Relaxed crystal structures

Bi2Ti2O7 (Fd-3m), relaxed in r2SCANh:
{"group": "Fd-3m", "origin": 2, "cell": {"a": 10.291}, "sites": [["Bi", "16c", 0, 0, 0], ["Ti", "16d", 0.5, 0.5, 0.5], ["O", "8a", 0.125, 0.125, 0.125], ["O", "48f", 0.4264, 0.125, 0.125]]}

Pd2TiO6 (P42/mnm), relaxed in r2SCANh:
{"group": "P4_2/mnm", "cell": {"a": 4.536, "c": 9.114}, "sites": [["Pd", "4e", 0, 0, 0.3323], ["Ti", "2a", 0, 0, 0], ["O", "4f", 0.3061, 0.3061, 0], ["O", "8j", 0.3064, 0.3064, 0.3386]]}

Tl2TiO5 (Pnma), relaxed in r2SCANh:
{"group": "Pnma", "cell": {"a": 7.388, "b": 3.593, "c": 15.298}, "sites": [["Tl", "4c", 0.1018, 0.25, 0.0815], ["Tl", "4c", 0.3276, 0.75, 0.241], ["Ti", "4c", 0.1023, 0.25, 0.4239], ["O", "4c", 0.232, 0.25, 0.3239], ["O", "4c", 0.3406, 0.25, 0.4936], ["O", "4c", 0.3729, 0.25, 0.1473], ["O", "4c", 0.0613, 0.75, 0.175], ["O", "4c", 0.0703, 0.75, 0.4538]]}

Cu2TiO3 (C2/m), relaxed in r2SCANh:
{"group": "C2/m", "cell": {"a": 5.259, "b": 9.058, "c": 6.038, "beta": 107.17}, "sites": [["Cu", "2a", 0, 0, 0], ["Cu", "2d", 0, 0.5, 0.5], ["Cu", "4h", 0, 0.1803, 0.5], ["Ti", "4g", 0, 0.3333, 0], ["O", "4i", 0.4434, 0, 0.1866], ["O", "8j", 0.3744, 0.313, 0.1838]]}

PdTiO4 (Cmmm), relaxed in r2SCANh:
{"group": "Cmmm", "cell": {"a": 6.39, "b": 6.453, "c": 3.023}, "sites": [["Pd", "2a", 0, 0, 0], ["Ti", "2c", 0.5, 0, 0.5], ["O", "4g", 0.3086, 0, 0], ["O", "4j", 0, 0.1961, 0.5]]}

PdTiO4 (Cmmm), relaxed in HSEsol:
{"group": "Cmmm", "cell": {"a": 6.332, "b": 6.396, "c": 2.998}, "sites": [["Pd", "2a", 0, 0, 0], ["Ti", "2c", 0.5, 0, 0.5], ["O", "4g", 0.308, 0, 0], ["O", "4j", 0, 0.1954, 0.5]]}

PtTiO4 (Cmmm), relaxed in r2SCANh:
{"group": "Cmmm", "cell": {"a": 6.41, "b": 6.461, "c": 3.057}, "sites": [["Pt", "2a", 0, 0, 0], ["Ti", "2c", 0.5, 0, 0.5], ["O", "4g", 0.3097, 0, 0], ["O", "4j", 0, 0.1965, 0.5]]}

Pd2TiO6 (Cmmm), relaxed in r2SCANh:
{"group": "Cmmm", "cell": {"a": 6.385, "b": 19.272, "c": 3.045}, "sites": [["Pd", "2a", 0, 0, 0], ["Pd", "4i", 0, 0.334, 0], ["Pd", "2c", 0.5, 0, 0.5], ["Ti", "4j", 0, 0.1666, 0.5], ["O", "4g", 0.3064, 0, 0], ["O", "8p", 0.3091, 0.3334, 0], ["O", "4j", 0, 0.0652, 0.5], ["O", "4j", 0, 0.2683, 0.5], ["O", "4j", 0, 0.3981, 0.5]]}

Pd2TiO6 (P2/m), relaxed in r2SCANh:
{"group": "P2/m", "cell": {"a": 6.374, "b": 3.035, "c": 10.035, "beta": 106.72}, "sites": [["Pd", "1a", 0, 0, 0], ["Pd", "2m", 0.3301, 0, 0.6693], ["Pd", "1e", 0.5, 0.5, 0], ["Ti", "2n", 0.1701, 0.5, 0.3337], ["O", "2m", 0.321, 0, 0.0313], ["O", "2m", 0.6418, 0, 0.6765], ["O", "2m", 0.0137, 0, 0.6554], ["O", "2n", 0.0491, 0.5, 0.1312], ["O", "2n", 0.2845, 0.5, 0.5378], ["O", "2n", 0.3526, 0.5, 0.7982]]}

PdTi2O6 (Cmmm), relaxed in r2SCANh:
{"group": "Cmmm", "cell": {"a": 6.416, "b": 19.394, "c": 2.996}, "sites": [["Ti", "2a", 0, 0, 0], ["Pd", "4i", 0, 0.3332, 0], ["Ti", "2c", 0.5, 0, 0.5], ["Ti", "4j", 0, 0.166, 0.5], ["O", "4g", 0.3057, 0, 0], ["O", "8p", 0.3077, 0.3331, 0], ["O", "4j", 0, 0.0646, 0.5], ["O", "4j", 0, 0.2676, 0.5], ["O", "4j", 0, 0.3991, 0.5]]}

PdTiO4 (I-4m2), relaxed in r2SCANh:
{"group": "I-4m2", "cell": {"a": 3.842, "c": 9.463}, "sites": [["Ti", "2a", 0, 0, 0], ["Pd", "2c", 0, 0.5, 0.25], ["O", "4e", 0, 0, 0.2059], ["O", "4f", 0, 0.5, 0.4595]]}

PdTiO4 (P2/c), relaxed in r2SCANh:
{"group": "P2/c", "cell": {"a": 4.427, "b": 5.526, "c": 5.039, "beta": 89.68}, "sites": [["Pd", "2f", 0.5, 0.6423, 0.25], ["Ti", "2e", 0, 0.1434, 0.25], ["O", "4g", 0.2289, 0.1134, 0.9254], ["O", "4g", 0.2647, 0.3841, 0.4181]]}

PdTiO4 (I41md), relaxed in r2SCANh:
{"group": "I4_1md", "cell": {"a": 6.447, "c": 6.021}, "sites": [["Ti", "4a", 0, 0, 0], ["Pd", "4a", 0, 0, 0.5077], ["O", "8b", 0, 0.3053, 0.0108], ["O", "8b", 0, 0.306, 0.4985]]}

Pd2TiO6 (P2/m), relaxed in r2SCANh:
{"group": "P2/m", "cell": {"a": 4.469, "b": 9.121, "c": 4.581, "beta": 90.32}, "sites": [["Pd", "1a", 0, 0, 0], ["Pd", "2i", 0, 0.3331, 0], ["Pd", "1h", 0.5, 0.5, 0.5], ["Ti", "2l", 0.5, 0.1655, 0.5], ["O", "2m", 0.2962, 0, 0.3202], ["O", "4o", 0.2883, 0.3286, 0.3261], ["O", "2n", 0.774, 0.5, 0.162], ["O", "4o", 0.7888, 0.1663, 0.1803]]}

PdTiO4 (Pmn21), relaxed in r2SCANh:
{"group": "Pmn2_1", "cell": {"a": 3.01, "b": 8.969, "c": 4.581}, "sites": [["Pd", "2a", 0, 0.1225, 0], ["Ti", "2a", 0, 0.6256, 0.0004], ["O", "2a", 0, 0.2694, 0.6779], ["O", "2a", 0, 0.4747, 0.315], ["O", "2a", 0, 0.767, 0.6756], ["O", "2a", 0, 0.9963, 0.3522]]}
